Relaxed structures from a DFT study of gaseous SiFBrI; name: bromofluoroiodosilyl radical

They can include metastable forms and fragments. An ion may have rearranged or come apart. Learned potentials proposed many of the starting structures.

The neutral form of SiFBrI (1 Br, 1 F, 1 I and 1 Si atoms, doublet), relaxed in ωB97X-D3(BJ):
4
pbc="F F F"
Si -0.354 -0.086 -0.415
F 0.832 -0.923 -1.08
Br 0.32 2.008 -0.279
I -0.798 -0.999 1.774

The cation of SiFBrI (1 Br, 1 F, 1 I and 1 Si atoms, charge +1, singlet), relaxed in ωB97X-D3(BJ):
4
pbc="F F F"
Si 0.066 -0.026 0.092
F 1.267 -0.253 1.045
Br -1.827 -0.407 0.904
I 0.494 0.686 -2.041

The anion of SiFBrI (1 Br, 1 F, 1 I and 1 Si atoms, charge -1, singlet), relaxed in ωB97X-D3(BJ):
4
pbc="F F F"
Si 0.841 -0.161 0.055
F 0.474 0.101 -1.531
Br -0.144 1.831 0.909
I -1.17 -1.771 0.567
